Relaxed point defects in Cu2Ga3Al3TeS9 (P1)

Each is one defect in a periodic cell, named by the atoms that it adds and removes. Nearby atoms may have rearranged, and its site needn't be the most stable one. Unless it was free, the lattice is the bulk crystal's, which may come from another functional.

One interstitial S atom (Al9Cu6Ga9S28Te3, charge -1, atomic moments summing to 0.8 μB), loosely relaxed in r2SCAN:
55
Lattice="0.1958 -8.6449 -4.8826 -0.0565 2.2383 -9.7894 11.9206 -0.0047 0.0029" pbc="T T T"
S 4.364 -5.359 -13.75
S 7.754 -6.378 -13.266
Ga 2.622 -4.335 -12.736
S 3.159 -2.109 -12.195
Cu 9.567 -6.393 -11.808
S 6.374 -3.337 -11.697
Ga 1.228 -0.988 -11.387
S 10.103 -4.285 -11.225
S 1.968 -5.322 -10.796
Al 4.838 -2.107 -10.626
Al 8.332 -3.086 -10.431
S 5.474 -6.422 -10.283
S 5.411 0.034 -10.307
S 8.939 -7.489 -9.779
Cu 3.622 1.113 -9.356
Cu 3.711 -5.324 -9.321
Te 0.444 -2.372 -9.308
S 8.785 -1.021 -9.286
Al 7.151 -6.324 -8.829
S 4.343 -3.197 -8.749
Al 6.965 0.152 -8.722
S 7.797 -4.246 -8.492
Ga 10.712 -7.411 -8.208
S 11.352 -5.29 -7.879
Ga 10.595 -0.994 -7.898
Ga 2.558 -2.207 -7.823
S 11.205 1.172 -7.794
S 3.165 -6.426 -7.339
S 2.998 0.089 -7.343
S 6.585 -7.483 -6.893
Cu 9.48 -4.297 -6.933
S 6.348 -0.938 -6.822
Ga 1.227 -5.319 -6.462
Ga 1.109 1.25 -6.444
S 9.932 -2.174 -6.081
S 1.931 -3.247 -5.927
Al 4.894 -6.385 -5.77
Al 4.655 0.126 -5.72
Al 8.332 -7.618 -5.407
Al 8.13 -1.051 -5.412
S 5.534 -4.321 -5.339
S 8.929 -5.485 -5.003
Te 0.594 -6.862 -4.489
Cu 3.686 -3.302 -4.461
Te 0.421 -0.233 -4.439
S 4.109 -1.082 -3.934
Al 7.203 -4.319 -3.774
S 7.116 -1.911 -3.643
Ga 10.704 -5.253 -3.275
S 11.913 -3.313 -3.34
Ga 2.45 -0.05 -2.824
S 8.979 -3.805 -2.419
Cu 8.86 -1.66 -2.304
S 9.913 0.038 -1.475
S 1.868 -1.148 -0.947

One interstitial Te atom (Al9Cu6Ga9S27Te4, charge -1, atomic moments summing to 0.7 μB), loosely relaxed in r2SCAN:
55
Lattice="0.1958 -8.6449 -4.8826 -0.0565 2.2383 -9.7894 11.9206 -0.0047 0.0029" pbc="T T T"
S 4.313 -5.304 -13.641
S 7.73 -6.437 -13.23
Ga 2.549 -4.129 -12.847
Ga 11.02 -3.327 -12.544
Cu 9.441 -6.545 -11.667
S 6.381 -3.046 -11.736
Ga 1.077 -0.79 -11.426
S 9.597 -4.335 -11.117
Te 0.924 -4.574 -10.908
Al 4.672 -1.903 -10.785
S 3.004 -6.552 -10.65
S 5.295 0.178 -10.35
S 5.873 -6.3 -10.308
Al 8.012 -3.214 -10.138
S 8.657 -0.992 -9.732
Cu 3.493 1.221 -9.41
Te 0.308 -2.12 -9.283
Cu 4.18 -5.391 -9.093
S 4.27 -3.182 -8.99
Al 6.871 0.145 -8.786
Al 7.233 -6.349 -8.629
S 7.652 -4.215 -8.171
Ga 10.715 -7.51 -8.09
Ga 10.309 -0.826 -8.055
S 11.231 -5.304 -7.894
Ga 2.522 -2.341 -7.918
S 11.117 1.255 -7.791
S 2.902 -0.163 -7.627
S 3.191 -6.408 -7.289
S 6.594 -7.515 -6.757
Cu 9.473 -4.341 -6.757
S 6.287 -0.85 -6.815
Ga 1.166 -5.285 -6.578
Ga 1.066 0.88 -6.498
S 9.809 -2.067 -6.268
S 1.86 -3.241 -5.98
Al 4.445 0.452 -5.874
Al 4.874 -6.402 -5.702
S 5.432 -4.283 -5.381
Al 8.363 -7.563 -5.288
Al 8.038 -1.069 -5.34
S 8.931 -5.422 -4.751
S 8.748 1.082 -4.744
Te 0.557 -6.796 -4.635
Cu 3.673 -3.062 -4.582
Te 0.316 -0.435 -4.372
S 4.22 -0.903 -4.07
Al 7.132 -4.293 -3.933
S 7.598 -2.168 -3.452
Ga 2.48 0 -2.994
S 11.202 -3.309 -2.904
S 3.06 -4.065 -2.587
Cu 9.398 -2.189 -1.987
S 9.861 -0.009 -1.38
S 1.798 -0.981 -1.056

One interstitial Te atom (Al9Cu6Ga9S27Te4, charge -3, atomic moments summing to 0.7 μB), loosely relaxed in r2SCAN:
55
Lattice="0.1958 -8.6449 -4.8826 -0.0565 2.2383 -9.7894 11.9206 -0.0047 0.0029" pbc="T T T"
S 4.366 -5.308 -13.583
S 7.537 -6.405 -13.288
Ga 2.524 -4.226 -12.893
Ga 11.266 -3.389 -12.268
S 6.394 -3.07 -11.759
Cu 9.192 -6.518 -11.663
Ga 1.114 -0.719 -11.357
S 9.589 -4.351 -11.12
Te 1.063 -4.828 -10.934
Al 4.673 -1.935 -10.809
S 5.351 0.139 -10.452
S 5.839 -6.285 -10.37
Al 8.015 -3.221 -10.155
S 2.882 -6.968 -9.997
S 8.627 -1.022 -9.765
S 8.911 -7.559 -9.602
Cu 3.56 1.281 -9.558
Te 0.386 -2.035 -9.213
Cu 4.189 -5.392 -9.022
S 4.259 -3.171 -9
Al 6.848 0.123 -8.809
Al 7.173 -6.357 -8.674
S 7.609 -4.234 -8.203
Ga 10.747 -7.517 -8.088
Ga 10.315 -0.8 -8.119
S 11.266 -5.293 -7.922
Ga 2.62 -2.134 -7.884
S 10.717 1.33 -7.95
S 3.199 0.004 -7.674
S 3.216 -6.318 -7.112
S 6.549 -7.488 -6.775
Cu 9.456 -4.391 -6.823
S 6.354 -0.864 -6.802
Ga 0.908 1.018 -6.676
Ga 1.192 -5.173 -6.557
S 9.785 -2.11 -6.377
S 1.914 -3.121 -5.979
Al 4.492 0.388 -5.781
Al 4.891 -6.372 -5.627
Al 8.107 -1.074 -5.36
Al 8.316 -7.556 -5.312
S 5.471 -4.261 -5.343
S 8.906 -5.433 -4.806
Te 0.523 -6.707 -4.652
Cu 3.678 -3.117 -4.523
Te 0.101 -0.545 -4.429
S 4.3 -0.999 -3.999
Al 7.18 -4.286 -3.929
S 7.687 -2.172 -3.465
Ga 2.422 0.108 -3.31
S 11.252 -3.379 -2.819
S 3.029 -4.147 -2.557
Cu 9.453 -2.201 -1.955
S 9.82 0.013 -1.373
S 1.885 -0.891 -1.202

Ga in place of one S atom (Al9Cu6Ga10S26Te3, charge -2, atomic moments summing to 0.6 μB), loosely relaxed in r2SCAN:
54
Lattice="0.1958 -8.6449 -4.8826 -0.0565 2.2383 -9.7894 11.9206 -0.0047 0.0029" pbc="T T T"
S 4.346 -5.271 -13.648
S 7.841 -6.387 -13.327
Ga 2.552 -4.284 -12.665
S 2.982 -2.017 -12.077
Cu 9.565 -6.384 -11.723
S 6.428 -3.079 -11.643
Ga 1.055 -0.886 -11.07
S 9.995 -4.21 -11.029
S 1.974 -5.319 -10.729
Al 4.725 -2 -10.555
S 5.488 -6.471 -10.297
Al 8.212 -3.21 -10.192
S 5.318 0.113 -10.234
S 8.77 -1.029 -9.697
Cu 3.74 -5.37 -9.286
Cu 3.561 1.212 -9.268
Te 0.29 -2.231 -9.014
Al 7.144 -6.505 -8.818
Al 7.029 0.142 -8.803
S 4.252 -3.183 -8.727
S 7.571 -4.368 -8.377
Ga 10.716 -7.607 -8.189
S 11.526 -5.506 -8.078
S 11.257 1.368 -7.855
Ga 2.483 -2.194 -7.71
Ga 10.218 -0.73 -7.498
Cu 9.561 -4.704 -7.413
S 3.15 -6.47 -7.304
S 3.027 0.082 -7.291
S 6.525 -7.561 -6.856
S 6.529 -0.978 -6.83
Ga 1.19 -5.369 -6.427
Ga 1.065 1.278 -6.442
S 1.895 -3.315 -5.826
S 9.82 -3.145 -5.843
Al 4.767 0.052 -5.764
Al 4.887 -6.392 -5.731
Al 8.416 -7.542 -5.494
Al 8.453 -1.349 -5.503
S 5.423 -4.275 -5.299
Ga 8.998 -5.194 -4.973
S 8.765 1.041 -4.875
Te 0.426 -0.392 -4.535
Te 0.481 -6.668 -4.339
Cu 3.611 -3.275 -4.335
S 4.228 -1.097 -3.918
Al 7.073 -4.126 -3.746
S 7.602 -1.983 -3.445
Ga 10.464 -5.147 -3.065
Ga 2.471 -0.105 -2.905
S 11.373 -3.094 -2.76
Cu 9.385 -2.226 -1.971
S 9.938 -0.053 -1.452
S 1.855 -1.016 -0.928

Al in place of one S atom (Al10Cu6Ga9S26Te3, charge +4, atomic moments summing to 0.4 μB), loosely relaxed in r2SCAN:
54
Lattice="0.1958 -8.6449 -4.8826 -0.0565 2.2383 -9.7894 11.9206 -0.0047 0.0029" pbc="T T T"
S 4.378 -5.269 -13.72
S 7.83 -6.468 -13.461
Ga 11.082 -3.027 -12.673
Ga 2.527 -4.28 -12.579
Al 6.185 -5.356 -12.335
Cu 9.632 -6.5 -11.864
S 6.548 -3.134 -11.746
S 9.902 -4.29 -11.336
Ga 1.175 -0.798 -11.233
S 1.982 -5.372 -10.713
Al 4.747 -2.016 -10.676
S 5.532 -6.388 -10.375
Al 8.333 -3.199 -10.211
S 5.52 0.105 -10.249
S 9.045 -7.451 -9.794
S 8.872 -1.02 -9.637
Cu 3.753 -5.258 -9.297
Te 0.512 -2.417 -9.325
Cu 3.688 1.124 -9.322
Al 7.295 -6.308 -8.852
S 4.389 -3.12 -8.788
Al 7.05 -0.02 -8.626
S 7.698 -4.201 -8.338
Ga 10.781 -7.48 -8.12
Ga 10.678 -1.01 -8.009
S 11.408 -5.327 -7.886
S 11.257 1.162 -7.91
Ga 2.58 -2.222 -7.774
S 3.023 0.078 -7.37
S 3.219 -6.352 -7.302
Cu 9.688 -4.077 -7.313
S 6.529 -7.361 -6.987
S 6.496 -1.054 -6.712
Ga 1.25 -5.244 -6.456
Ga 1.086 1.216 -6.448
S 10.012 -2.153 -6.178
Al 4.961 -6.208 -5.787
S 1.885 -3.18 -5.848
Al 4.701 0.047 -5.822
S 5.63 -4.138 -5.474
Al 8.308 -1.022 -5.302
Cu 3.72 -3.214 -4.503
Te 0.601 -6.797 -4.442
Te 0.5 -0.276 -4.415
S 4.32 -1.021 -3.908
Al 6.017 -3.332 -3.421
S 7.804 -1.924 -3.263
S 11.379 -3.075 -2.898
Ga 2.554 0.018 -2.859
S 3.09 -4.255 -2.442
Cu 9.706 -2.12 -1.704
Al 7.686 -0.357 -1.39
S 9.863 0.14 -1.349
S 1.96 -0.988 -0.922
